Relaxed point defects in YZn3P3 (P63/mmc)

Each is one defect in a periodic cell, named by the atoms that it adds and removes. Nearby atoms may have rearranged, and its site needn't be the most stable one. Unless it was free, the lattice is the bulk crystal's, which may come from another functional.

Y in place of one P atom (P41Y15Zn42, charge +6), loosely relaxed in r2SCAN:
98
Lattice="7.943 6.8789 0 9.9288 -3.4394 0 3.9715 0 -19.7971" pbc="T T T"
Y 13.877 -3.397 -19.763
Y 7.929 0.045 -19.767
Y 11.882 0.046 -19.75
Y 15.876 0.047 -19.765
Y 9.916 3.494 -19.769
Y 13.878 3.507 -19.754
Y 17.869 3.499 -19.751
P 5.93 1.201 -18.164
P 13.89 1.202 -18.16
P 17.847 1.196 -18.154
P 11.904 -2.242 -18.138
P 9.899 1.213 -18.141
P 11.888 4.646 -18.143
P 15.872 4.645 -18.14
Zn 7.901 2.361 -17.253
Zn 11.893 2.357 -17.263
Zn 9.908 -1.076 -17.248
Zn 13.881 -1.078 -17.247
Zn 15.856 2.36 -17.249
Zn 19.823 2.358 -17.25
Zn 13.879 5.803 -17.249
Zn 12.126 -2.608 -14.993
Zn 6.159 0.834 -14.977
Zn 10.132 0.832 -14.981
Zn 14.108 0.831 -14.978
Zn 8.147 4.277 -14.979
Zn 12.125 4.27 -15.001
Zn 16.093 4.278 -14.985
P 10.139 -1.49 -14.916
P 14.105 -1.485 -14.915
P 12.12 1.949 -14.933
P 8.144 1.954 -14.92
P 16.089 1.956 -14.915
P 10.137 5.39 -14.917
P 14.106 5.394 -14.911
Zn 5.956 -1.084 -12.598
Zn 9.894 -1.107 -12.613
Zn 13.89 -1.093 -12.597
Zn 11.905 2.336 -12.632
Zn 7.893 2.355 -12.621
Zn 15.865 2.379 -12.613
Zn 9.94 5.8 -12.614
P 9.887 1.197 -11.708
P 13.892 1.169 -11.656
P 7.96 4.647 -11.707
P 11.915 4.586 -11.681
P 15.885 4.634 -11.667
P 11.943 -2.243 -11.645
P 5.92 1.204 -11.633
Y 11.788 0.108 -10.223
Y 15.995 0.133 -10.167
Y 3.975 -0.128 -10.119
Y 17.901 3.509 -10.053
Y 7.876 0.036 -10.041
Y 9.913 3.46 -10.032
Y 13.953 3.457 -10.043
P 5.955 -1.122 -8.309
P 7.815 2.367 -8.344
P 15.938 2.355 -8.334
P 9.943 5.686 -8.328
P 10.043 -1.062 -8.25
P 11.914 2.225 -8.243
Zn 7.988 -2.214 -7.385
Zn 9.668 1.447 -7.358
Zn 7.887 4.587 -7.348
Zn 11.927 4.654 -7.336
Zn 6.441 0.859 -7.154
Zn 11.246 -2.827 -7.108
Zn 14.046 2.063 -7.085
Y 11.906 0.029 -6.306
P 7.969 -2.303 -5.016
P 7.972 4.587 -5.001
P 11.947 4.586 -4.991
P 11.952 -2.308 -4.944
P 6.031 1.107 -4.933
P 13.958 1.146 -4.945
P 9.938 1.161 -4.947
Zn 5.981 -1.195 -4.596
Zn 4.101 2.22 -4.476
Zn 7.925 2.347 -4.473
Zn 15.975 2.321 -4.521
Zn 9.959 5.654 -4.549
Zn 9.861 -1.176 -4.33
Zn 11.925 2.375 -4.318
Zn 7.87 -2.236 -2.554
Zn 7.921 4.653 -2.554
Zn 1.954 1.181 -2.453
Zn 5.985 1.151 -2.495
Zn 13.903 1.237 -2.461
Zn 11.902 4.707 -2.546
Zn 9.894 1.224 -2.441
P 9.896 -1.091 -1.751
P 3.958 2.347 -1.809
P 5.932 -1.107 -1.693
P 7.923 2.353 -1.726
P 11.895 2.362 -1.747
P 15.876 2.355 -1.734
P 9.899 5.786 -1.729

Y in place of one P atom (P41Y15Zn42, charge +5, atomic moments summing to 0.4 μB), relaxed in r2SCAN:
98
Lattice="7.943 6.8789 0 9.9288 -3.4394 0 3.9715 0 -19.7971" pbc="T T T"
Y 13.88 -3.403 -19.772
Y 7.93 0.035 -19.775
Y 11.886 0.047 -19.764
Y 15.871 0.048 -19.774
Y 9.923 3.487 -19.779
Y 13.878 3.495 -19.768
Y 17.863 3.495 -19.762
P 5.935 1.201 -18.164
P 13.885 1.196 -18.16
P 17.848 1.19 -18.157
P 11.899 -2.242 -18.145
P 9.903 1.204 -18.15
P 11.892 4.637 -18.145
P 15.864 4.635 -18.147
Zn 9.9 -1.083 -17.247
Zn 13.879 -1.083 -17.246
Zn 11.89 2.35 -17.247
Zn 7.908 2.355 -17.247
Zn 15.853 2.353 -17.247
Zn 19.821 2.352 -17.246
Zn 13.877 5.8 -17.246
Zn 12.14 -2.583 -14.968
Zn 10.145 0.85 -14.95
Zn 12.137 4.297 -14.967
Zn 16.105 4.296 -14.955
P 10.15 -1.466 -14.915
P 14.12 -1.455 -14.914
Zn 6.174 0.861 -14.949
Zn 14.121 0.863 -14.945
P 8.162 1.977 -14.909
P 12.131 1.979 -14.913
P 16.108 1.979 -14.912
Zn 8.164 4.294 -14.943
P 10.15 5.418 -14.91
P 14.12 5.421 -14.91
Zn 5.939 -1.08 -12.586
Zn 9.895 -1.103 -12.594
Zn 13.883 -1.094 -12.584
Zn 7.892 2.349 -12.59
Zn 11.892 2.341 -12.589
Zn 15.858 2.367 -12.591
Zn 9.924 5.788 -12.586
P 11.925 -2.254 -11.656
P 9.89 1.187 -11.68
P 13.886 1.185 -11.667
P 7.933 4.632 -11.68
P 11.9 4.612 -11.656
P 15.872 4.635 -11.672
P 5.917 1.198 -11.636
Y 11.832 0.083 -10.171
Y 3.966 -0.066 -10.063
Y 15.93 0.109 -10.102
Y 17.883 3.494 -10.055
Y 7.891 0.032 -10.025
Y 9.908 3.456 -10.034
Y 13.919 3.475 -10.036
P 5.934 -1.124 -8.291
P 7.817 2.364 -8.33
P 15.935 2.374 -8.335
P 9.919 5.677 -8.329
P 10.013 -1.082 -8.249
P 11.891 2.253 -8.233
Zn 7.961 -2.203 -7.387
Zn 9.672 1.42 -7.369
Zn 7.881 4.595 -7.364
Zn 11.895 4.636 -7.34
Zn 11.29 -2.802 -7.156
Zn 6.318 0.922 -7.211
Zn 14.038 1.958 -7.163
Y 11.943 -0.007 -6.346
P 7.987 -2.302 -5.009
P 11.968 -2.321 -4.955
P 9.972 1.148 -4.965
P 13.969 1.138 -4.966
P 7.982 4.583 -5.004
P 11.967 4.578 -4.986
P 6.042 1.108 -4.947
Zn 5.997 -1.19 -4.627
Zn 15.978 2.317 -4.57
Zn 9.972 5.643 -4.589
Zn 4.109 2.219 -4.469
Zn 7.953 2.33 -4.549
Zn 9.886 -1.181 -4.351
Zn 11.945 2.362 -4.341
Zn 7.868 -2.244 -2.558
Zn 7.917 4.648 -2.562
Zn 11.903 4.707 -2.552
Zn 1.951 1.171 -2.473
Zn 5.984 1.153 -2.506
Zn 9.897 1.221 -2.477
Zn 13.905 1.231 -2.475
P 9.898 -1.095 -1.753
P 3.953 2.341 -1.804
P 11.897 2.356 -1.751
P 5.935 -1.105 -1.691
P 7.93 2.348 -1.729
P 15.871 2.348 -1.729
P 9.9 5.778 -1.728

Y in place of one Zn atom (P42Y15Zn41, charge +1), loosely relaxed in r2SCAN:
98
Lattice="7.943 6.8789 0 9.9288 -3.4394 0 3.9715 0 -19.7971" pbc="T T T"
P 11.849 -2.321 -18.221
P 6.014 1.117 -18.226
P 17.852 1.146 -18.159
P 9.94 1.153 -18.153
P 13.897 1.242 -18.238
P 11.911 4.618 -18.151
P 15.889 4.596 -18.15
Zn 9.916 -1.14 -17.264
Zn 7.965 2.297 -17.277
Zn 11.904 2.322 -17.273
Zn 15.892 2.316 -17.263
Zn 19.83 2.278 -17.275
Zn 13.904 5.726 -17.257
Y 13.901 -1.122 -16.992
P 9.912 -1.181 -14.868
P 7.918 2.265 -14.876
P 11.894 2.252 -14.874
P 15.857 2.251 -14.868
P 9.916 5.702 -14.873
P 13.881 5.7 -14.863
Zn 15.872 4.559 -14.773
Zn 9.908 1.124 -14.728
Zn 17.86 1.132 -14.745
Zn 11.904 4.559 -14.748
Zn 11.864 -2.338 -14.528
Zn 5.98 1.101 -14.535
Zn 13.879 1.159 -14.501
P 13.881 -1.19 -14.404
Zn 5.955 -1.172 -12.451
Zn 9.909 -1.137 -12.451
Zn 7.951 2.304 -12.456
Zn 11.888 2.299 -12.455
Zn 15.902 2.302 -12.453
Zn 9.932 5.713 -12.453
Zn 13.898 -1.157 -12.132
P 9.924 1.146 -11.583
P 7.941 4.592 -11.588
P 11.915 4.585 -11.584
P 15.883 4.586 -11.582
P 11.873 -2.312 -11.527
P 5.994 1.128 -11.53
P 13.894 1.185 -11.541
Y 3.97 -0.02 -9.87
Y 7.951 -0.011 -9.869
Y 11.893 0.007 -9.871
Y 5.971 3.449 -9.873
Y 9.925 3.441 -9.895
Y 17.852 3.432 -9.866
Y 13.898 3.454 -9.873
P 9.925 -1.151 -8.216
P 5.956 -1.145 -8.215
P 13.898 -1.149 -8.233
P 7.947 2.296 -8.224
P 11.901 2.298 -8.225
P 15.872 2.288 -8.211
P 9.923 5.725 -8.222
Zn 11.913 -2.29 -7.354
Zn 13.884 1.145 -7.353
Zn 5.955 1.153 -7.354
Zn 9.918 1.15 -7.347
Zn 7.94 4.589 -7.345
Zn 11.906 4.586 -7.349
Zn 15.882 4.586 -7.348
P 7.985 -2.28 -4.977
P 11.955 -2.283 -4.983
Zn 5.992 -1.142 -5.01
Zn 9.964 -1.141 -4.979
P 6 1.16 -4.977
P 9.97 1.159 -4.977
P 13.943 1.156 -4.976
Zn 4.006 2.294 -5.009
Zn 7.979 2.3 -5.001
Zn 11.951 2.292 -5.006
Zn 15.921 2.297 -5.012
P 7.984 4.6 -4.97
P 11.957 4.595 -4.978
Zn 9.965 5.735 -5.003
Zn 7.94 -2.294 -2.604
Zn 1.985 1.162 -2.609
Zn 5.944 1.159 -2.604
Zn 9.912 1.162 -2.603
Zn 13.904 1.151 -2.603
Zn 7.929 4.594 -2.6
Zn 11.906 4.591 -2.608
P 5.952 -1.155 -1.74
P 9.926 -1.139 -1.75
P 3.974 2.295 -1.723
P 7.93 2.307 -1.729
P 11.903 2.297 -1.739
P 15.879 2.296 -1.723
P 9.932 5.752 -1.739
Y 4.003 -0.007 -0.055
Y 7.923 0.018 -0.119
Y 11.934 0.011 -0.118
Y 13.87 3.421 -0.057
Y 17.863 3.426 -0.116
Y 9.916 3.492 -0.066
Y 5.954 3.449 -0.022

Zn in place of one P atom (P41Y14Zn43, charge +1), loosely relaxed in r2SCAN:
98
Lattice="7.943 6.8789 0 9.9288 -3.4394 0 3.9715 0 -19.7971" pbc="T T T"
P 6.032 1.044 -18.191
P 11.949 -2.374 -18.12
P 13.944 1.026 -18.086
P 9.975 1.08 -18.119
P 17.894 1.092 -18.12
P 11.939 4.497 -18.113
P 15.933 4.489 -18.118
Zn 13.952 -1.31 -17.273
Zn 9.949 -1.205 -17.273
Zn 19.878 2.213 -17.269
Zn 8.064 2.272 -17.282
Zn 13.945 5.556 -17.298
Zn 11.993 2.175 -17.227
Zn 15.88 2.185 -17.23
Zn 5.979 1.046 -15.716
Zn 11.774 -2.372 -14.897
P 9.884 -1.143 -14.861
P 7.764 2.304 -14.865
Zn 11.954 4.514 -14.903
Zn 15.835 4.503 -14.87
P 13.885 5.762 -14.866
Zn 14.013 -1.061 -14.849
Zn 9.788 1.174 -14.773
Zn 17.835 1.164 -14.824
P 11.849 2.202 -14.831
P 15.781 2.188 -14.823
P 9.958 5.697 -14.848
Zn 13.8 1.222 -13.979
Zn 5.92 -1.028 -12.473
Zn 7.862 2.32 -12.462
Zn 9.889 -1.098 -12.439
Zn 13.825 -1.007 -12.42
Zn 11.788 2.422 -12.404
Zn 15.927 2.401 -12.403
Zn 9.911 5.791 -12.43
P 11.882 -2.21 -11.594
P 5.885 1.246 -11.602
P 9.875 1.202 -11.589
P 7.925 4.64 -11.587
P 11.895 4.673 -11.573
P 15.84 4.67 -11.581
P 13.852 1.277 -11.5
Y 3.939 0.077 -9.888
Y 7.897 0.075 -9.893
Y 11.852 0.059 -9.864
Y 15.867 0.056 -9.872
Y 9.9 3.5 -9.883
Y 17.837 3.505 -9.886
Y 13.863 3.544 -9.846
P 5.925 -1.071 -8.211
P 9.877 -1.09 -8.218
P 13.863 -1.089 -8.219
P 7.918 2.348 -8.219
P 15.853 2.343 -8.213
P 11.88 2.357 -8.213
P 9.9 5.787 -8.222
Zn 11.871 -2.239 -7.339
Zn 5.928 1.211 -7.336
Zn 9.897 1.198 -7.336
Zn 13.862 1.198 -7.337
Zn 7.918 4.639 -7.338
Zn 11.884 4.646 -7.334
Zn 15.847 4.634 -7.338
P 8.01 -2.261 -4.952
P 11.982 -2.26 -4.953
P 6.024 1.183 -4.951
P 13.968 1.184 -4.95
Zn 11.974 2.32 -4.954
Zn 15.949 2.315 -4.954
P 8.012 4.618 -4.951
Zn 6.019 -1.119 -4.946
Zn 9.987 -1.124 -4.949
P 9.997 1.179 -4.949
Zn 4.03 2.32 -4.945
Zn 8.004 2.315 -4.948
P 11.984 4.623 -4.95
Zn 9.989 5.756 -4.946
Zn 7.967 -2.356 -2.566
Zn 2.004 1.082 -2.563
Zn 5.98 1.095 -2.564
Zn 9.94 1.089 -2.564
Zn 13.916 1.089 -2.565
Zn 7.963 4.52 -2.566
Zn 11.934 4.526 -2.563
P 5.991 -1.215 -1.693
P 9.956 -1.217 -1.682
P 3.994 2.229 -1.683
P 7.962 2.224 -1.678
P 11.934 2.227 -1.69
P 15.913 2.222 -1.686
P 9.951 5.659 -1.681
Y 4.03 -0.087 -0.051
Y 7.982 -0.069 -0.007
Y 11.942 -0.054 -0.025
Y 9.955 3.348 -0.012
Y 5.986 3.366 -0.017
Y 13.929 3.361 -0.026
Y 7.963 6.792 -0.033

Zn in place of one P atom (P41Y14Zn43, charge +3), loosely relaxed in r2SCAN:
98
Lattice="7.943 6.8789 0 9.9288 -3.4394 0 3.9715 0 -19.7971" pbc="T T T"
P 12.012 -2.298 -18.102
P 6.051 1.12 -18.111
P 10.011 1.127 -18.133
P 13.977 1.109 -18.088
P 17.944 1.156 -18.131
P 11.972 4.559 -18.117
P 15.984 4.562 -18.12
Zn 13.984 -1.179 -17.437
Zn 10.035 -1.16 -17.259
Zn 11.995 2.239 -17.258
Zn 8.124 2.341 -17.285
Zn 15.941 2.259 -17.263
Zn 19.918 2.308 -17.262
Zn 13.977 5.596 -17.303
Zn 6.108 1.068 -15.638
P 9.954 -1.131 -14.874
Zn 13.967 -1.022 -14.931
P 15.859 2.247 -14.861
P 11.827 2.256 -14.864
P 7.839 2.375 -14.859
Zn 11.943 4.579 -14.921
Zn 15.89 4.563 -14.859
P 9.993 5.831 -14.861
P 13.909 5.785 -14.865
Zn 17.922 1.232 -14.783
Zn 9.8 1.16 -14.682
Zn 11.771 -2.317 -14.16
Zn 13.84 1.445 -14.102
Zn 5.975 -1.072 -12.474
Zn 7.907 2.316 -12.46
Zn 9.856 -1.072 -12.43
Zn 13.897 -1.097 -12.374
Zn 11.83 2.397 -12.423
Zn 16.003 2.386 -12.438
Zn 9.968 5.666 -12.438
P 11.92 -2.243 -11.641
P 5.93 1.214 -11.636
P 9.915 1.195 -11.589
P 13.906 1.202 -11.634
P 7.97 4.619 -11.585
P 11.952 4.637 -11.575
P 15.884 4.639 -11.579
Y 4.005 0.024 -9.863
Y 7.945 0.046 -9.875
Y 11.893 0.056 -9.859
Y 5.997 3.468 -9.863
Y 9.944 3.485 -9.868
Y 13.911 3.515 -9.853
Y 17.851 3.462 -9.864
P 5.977 -1.099 -8.215
P 9.945 -1.112 -8.233
P 13.915 -1.107 -8.235
P 7.966 2.335 -8.218
P 11.937 2.334 -8.221
P 15.895 2.325 -8.221
P 9.951 5.785 -8.229
Zn 7.977 -2.244 -7.333
Zn 11.948 -2.24 -7.324
Zn 5.991 1.211 -7.322
Zn 9.96 1.188 -7.331
Zn 13.927 1.185 -7.325
Zn 7.985 4.641 -7.326
Zn 11.943 4.642 -7.329
P 11.691 -2.419 -4.961
P 5.732 1.017 -4.957
P 9.701 1.013 -4.968
P 13.672 1.017 -4.958
P 7.72 4.456 -4.962
P 11.687 4.456 -4.963
P 15.66 4.452 -4.974
Zn 5.739 -1.277 -4.943
Zn 9.71 -1.279 -4.903
Zn 3.756 2.164 -4.917
Zn 7.727 2.163 -4.944
Zn 11.696 2.163 -4.938
Zn 15.669 2.157 -4.932
Zn 9.712 5.609 -4.925
Zn 8.033 -2.301 -2.596
Zn 2.07 1.149 -2.584
Zn 10.003 1.148 -2.591
Zn 13.979 1.145 -2.583
Zn 6.039 1.151 -2.583
Zn 8.035 4.584 -2.589
Zn 11.99 4.59 -2.589
P 6.03 -1.165 -1.713
P 10.007 -1.164 -1.706
P 4.039 2.277 -1.693
P 8.013 2.283 -1.702
P 11.983 2.286 -1.707
P 15.963 2.281 -1.709
P 10 5.728 -1.69
Y 8.01 -0.011 -0.055
Y 12.001 0.006 -0.057
Y 7.999 6.839 -0.058
Y 4.078 -0.034 -0.047
Y 6.03 3.423 -0.025
Y 9.999 3.428 -0.03
Y 13.97 3.417 -0.033

Zn in place of one P atom (P41Y14Zn43, charge -1), loosely relaxed in r2SCAN:
98
Lattice="7.943 6.8789 0 9.9288 -3.4394 0 3.9715 0 -19.7971" pbc="T T T"
P 11.924 -2.292 -18.11
P 5.961 1.147 -18.12
P 17.878 1.147 -18.113
P 9.927 1.154 -18.115
P 13.908 1.153 -18.118
P 11.916 4.587 -18.113
P 15.891 4.591 -18.115
Zn 9.932 -1.148 -17.241
Zn 13.912 -1.144 -17.235
Zn 7.943 2.29 -17.233
Zn 11.918 2.291 -17.233
Zn 15.892 2.291 -17.24
Zn 19.865 2.29 -17.229
Zn 13.903 5.729 -17.238
Zn 11.885 -2.295 -14.759
P 9.895 -1.153 -14.844
P 13.865 -1.158 -14.835
Zn 5.928 1.147 -14.779
Zn 9.9 1.149 -14.77
Zn 13.871 1.142 -14.79
Zn 17.842 1.15 -14.757
P 7.908 2.286 -14.821
P 11.881 2.283 -14.822
P 15.85 2.285 -14.837
P 9.896 5.722 -14.818
P 13.866 5.724 -14.837
Zn 11.888 4.583 -14.736
Zn 15.859 4.588 -14.737
Zn 9.945 -1.157 -12.433
Zn 5.964 -1.125 -12.423
Zn 13.896 -1.15 -12.415
Zn 7.927 2.281 -12.406
Zn 11.932 2.274 -12.404
Zn 15.878 2.271 -12.429
Zn 9.952 5.739 -12.403
P 7.934 4.583 -11.553
P 11.938 4.595 -11.553
P 15.89 4.583 -11.587
P 11.931 -2.278 -11.538
P 9.942 1.132 -11.549
P 13.905 1.115 -11.518
P 5.934 1.164 -11.528
Y 7.947 -0.008 -9.889
Y 9.93 3.434 -9.881
Y 13.905 3.445 -9.885
Y 17.867 3.432 -9.89
Y 3.969 -0.009 -9.784
Y 11.898 -0.001 -9.786
Y 5.97 3.442 -9.787
P 5.967 -1.212 -8.217
P 9.855 -1.13 -8.199
P 8.011 2.256 -8.21
P 15.935 2.336 -8.194
P 11.911 2.366 -8.206
P 9.873 5.677 -8.206
Zn 13.895 -1.152 -7.95
Zn 11.835 -2.323 -7.495
Zn 6.016 1.111 -7.488
Zn 13.911 1.208 -7.48
Zn 9.975 1.16 -7.342
Zn 7.929 4.535 -7.341
Zn 11.889 4.622 -7.341
Zn 15.874 4.59 -7.337
Zn 9.963 -1.135 -5.156
Zn 11.944 2.301 -5.155
Zn 15.91 2.308 -5.164
Zn 5.986 -1.133 -5.137
Zn 7.965 2.309 -5.128
Zn 9.961 5.747 -5.142
P 11.962 -2.268 -5.032
P 5.984 1.171 -5.016
P 13.933 1.166 -5
P 7.98 -2.268 -4.933
P 9.958 1.169 -4.939
Zn 4.006 2.315 -4.947
P 7.976 4.616 -4.937
P 11.952 4.604 -4.938
Zn 7.945 -2.289 -2.561
Zn 1.977 1.147 -2.622
Zn 5.985 1.137 -2.612
Zn 9.935 1.151 -2.562
Zn 13.908 1.18 -2.605
Zn 7.936 4.585 -2.562
Zn 11.914 4.594 -2.561
P 5.961 -1.145 -1.679
P 9.939 -1.15 -1.682
P 3.981 2.296 -1.715
P 7.944 2.288 -1.677
P 11.923 2.293 -1.682
P 15.89 2.299 -1.673
P 9.926 5.742 -1.689
Y 0.005 0.001 -0.005
Y 3.972 0.003 -0.021
Y 7.947 -0.003 -0.004
Y 11.923 -0.001 -0.019
Y 5.959 3.444 -0.017
Y 9.934 3.448 -0.009
Y 13.906 3.442 -0.002

Zn in place of one P atom (P41Y14Zn43, charge -3), loosely relaxed in r2SCAN:
98
Lattice="7.943 6.8789 0 9.9288 -3.4394 0 3.9715 0 -19.7971" pbc="T T T"
Y 21.837 3.437 -19.793
P 11.908 -2.294 -18.109
P 5.953 1.146 -18.111
P 9.926 1.14 -18.125
P 13.893 1.137 -18.11
P 17.87 1.14 -18.122
P 11.91 4.582 -18.123
P 15.88 4.58 -18.127
Zn 9.915 -1.158 -17.232
Zn 13.891 -1.16 -17.185
Zn 7.949 2.279 -17.231
Zn 11.906 2.293 -17.227
Zn 15.881 2.281 -17.234
Zn 19.862 2.284 -17.227
Zn 13.897 5.721 -17.234
P 13.885 5.737 -14.856
P 9.915 -1.133 -14.849
P 13.888 -1.14 -14.792
P 7.936 2.3 -14.845
P 11.904 2.31 -14.845
P 15.876 2.305 -14.847
P 9.917 5.74 -14.848
Zn 11.901 -2.279 -14.584
Zn 5.953 1.159 -14.644
Zn 9.929 1.166 -14.584
Zn 13.893 1.164 -14.645
Zn 17.864 1.161 -14.621
Zn 15.878 4.606 -14.596
Zn 11.904 4.606 -14.526
Zn 9.949 -1.16 -12.411
Zn 5.973 -1.146 -12.423
Zn 7.935 2.258 -12.403
Zn 11.924 2.286 -12.406
Zn 15.883 2.266 -12.411
Zn 9.917 5.735 -12.4
Zn 13.892 -1.157 -12.313
P 11.892 -2.309 -11.574
P 5.967 1.117 -11.562
P 9.937 1.135 -11.58
P 13.898 1.168 -11.558
P 7.939 4.569 -11.573
P 11.92 4.592 -11.603
P 15.895 4.576 -11.585
Y 7.967 -0.007 -9.884
Y 9.928 3.441 -9.874
Y 17.872 3.412 -9.872
Y 13.891 3.456 -9.875
Y 3.965 0.041 -9.759
Y 11.966 -0.031 -9.772
Y 5.922 3.402 -9.796
P 5.98 -1.209 -8.196
Zn 13.901 -1.156 -8.166
P 9.879 -1.146 -8.186
P 8.007 2.251 -8.2
P 15.919 2.316 -8.18
P 11.91 2.355 -8.191
P 9.873 5.69 -8.191
Zn 11.912 -2.283 -7.453
Zn 5.955 1.119 -7.47
Zn 9.963 1.147 -7.351
Zn 13.882 1.129 -7.438
Zn 7.93 4.531 -7.364
Zn 11.887 4.618 -7.356
Zn 15.89 4.578 -7.347
Zn 15.913 2.331 -5.262
Zn 5.992 -1.092 -5.219
Zn 9.97 -1.12 -5.217
Zn 3.993 2.342 -5.238
Zn 7.97 2.322 -5.209
Zn 11.961 2.326 -5.245
Zn 9.958 5.775 -5.209
P 11.957 -2.246 -4.955
P 5.981 1.207 -4.98
P 13.943 1.195 -4.951
P 7.979 -2.242 -4.927
P 9.971 1.192 -4.937
P 7.978 4.634 -4.94
P 11.956 4.634 -4.94
Zn 7.94 -2.302 -2.562
Zn 1.965 1.138 -2.594
Zn 5.952 1.133 -2.614
Zn 9.933 1.14 -2.565
Zn 13.893 1.155 -2.593
Zn 7.927 4.575 -2.568
Zn 11.902 4.579 -2.567
P 5.953 -1.157 -1.671
P 9.923 -1.154 -1.665
P 3.966 2.285 -1.681
P 7.938 2.278 -1.675
P 11.908 2.29 -1.664
P 15.88 2.285 -1.667
P 9.918 5.723 -1.67
Y 3.965 -0.003 -0.013
Y 7.937 -0.008 -0.001
Y 11.91 -0.01 -0.005
Y 5.952 3.43 -0.013
Y 9.919 3.431 0.001
Y 13.896 3.433 0.001

Zn in place of one P atom (P41Y14Zn43, charge -2, atomic moments summing to 0.5 μB), relaxed in r2SCAN:
98
Lattice="7.943 6.8789 0 9.9288 -3.4394 0 3.9715 0 -19.7971" pbc="T T T"
Y 17.87 3.434 -19.794
Y 11.913 6.875 -19.794
P 11.912 -2.297 -18.111
P 5.956 1.145 -18.115
P 9.927 1.141 -18.119
P 13.897 1.141 -18.114
P 17.872 1.138 -18.116
P 11.914 4.581 -18.118
P 15.882 4.581 -18.121
Zn 9.92 -1.158 -17.236
Zn 13.898 -1.155 -17.219
Zn 7.947 2.278 -17.229
Zn 11.91 2.287 -17.227
Zn 15.883 2.281 -17.237
Zn 19.863 2.281 -17.227
Zn 13.899 5.723 -17.234
P 9.911 -1.134 -14.85
P 13.883 -1.133 -14.821
P 7.929 2.302 -14.834
P 11.897 2.313 -14.834
P 15.871 2.306 -14.846
P 9.91 5.745 -14.836
P 13.884 5.743 -14.848
Zn 5.945 1.166 -14.673
Zn 13.888 1.171 -14.685
Zn 17.858 1.163 -14.657
Zn 11.902 -2.274 -14.625
Zn 9.923 1.164 -14.633
Zn 11.902 4.613 -14.593
Zn 15.875 4.604 -14.641
Zn 9.945 -1.169 -12.429
Zn 13.897 -1.158 -12.382
Zn 5.967 -1.145 -12.427
Zn 7.93 2.263 -12.407
Zn 11.929 2.275 -12.408
Zn 15.877 2.261 -12.426
Zn 9.925 5.725 -12.406
P 11.909 -2.304 -11.567
P 5.953 1.131 -11.552
P 9.94 1.124 -11.565
P 7.931 4.569 -11.562
P 11.926 4.587 -11.577
P 15.892 4.573 -11.583
P 13.903 1.136 -11.545
Y 7.956 -0.013 -9.886
Y 9.925 3.426 -9.88
Y 13.892 3.44 -9.879
Y 17.867 3.408 -9.882
Y 3.959 0.02 -9.774
Y 11.941 -0.033 -9.778
Y 5.927 3.405 -9.782
P 5.968 -1.219 -8.208
P 9.857 -1.149 -8.195
P 8.005 2.244 -8.203
P 11.906 2.349 -8.195
P 15.92 2.312 -8.184
P 9.869 5.666 -8.196
Zn 13.889 -1.17 -8.043
Zn 11.86 -2.321 -7.476
Zn 5.979 1.106 -7.47
Zn 13.892 1.151 -7.429
Zn 9.963 1.142 -7.344
Zn 7.924 4.521 -7.345
Zn 11.888 4.607 -7.343
Zn 15.871 4.568 -7.341
Zn 5.994 -1.087 -5.185
Zn 9.966 -1.103 -5.204
Zn 7.98 2.337 -5.177
Zn 11.96 2.344 -5.195
Zn 15.921 2.341 -5.215
Zn 9.966 5.793 -5.191
Zn 4.012 2.357 -5.112
P 11.964 -2.224 -4.997
P 5.996 1.214 -4.988
P 7.984 -2.23 -4.931
P 9.976 1.206 -4.937
P 13.946 1.214 -4.95
P 7.989 4.65 -4.936
P 11.958 4.651 -4.936
Zn 7.942 -2.301 -2.56
Zn 1.972 1.138 -2.615
Zn 5.964 1.128 -2.608
Zn 9.933 1.137 -2.562
Zn 13.899 1.16 -2.576
Zn 7.93 4.575 -2.561
Zn 11.903 4.579 -2.56
P 5.954 -1.158 -1.674
P 9.93 -1.156 -1.673
P 3.97 2.283 -1.692
P 7.939 2.278 -1.677
P 11.911 2.287 -1.667
P 15.885 2.288 -1.665
P 9.921 5.729 -1.678
Y 3.969 -0.003 -0.013
Y 7.939 -0.008 -0.001
Y 11.914 -0.008 -0.007
Y 5.954 3.43 -0.01
Y 9.922 3.434 -0.001
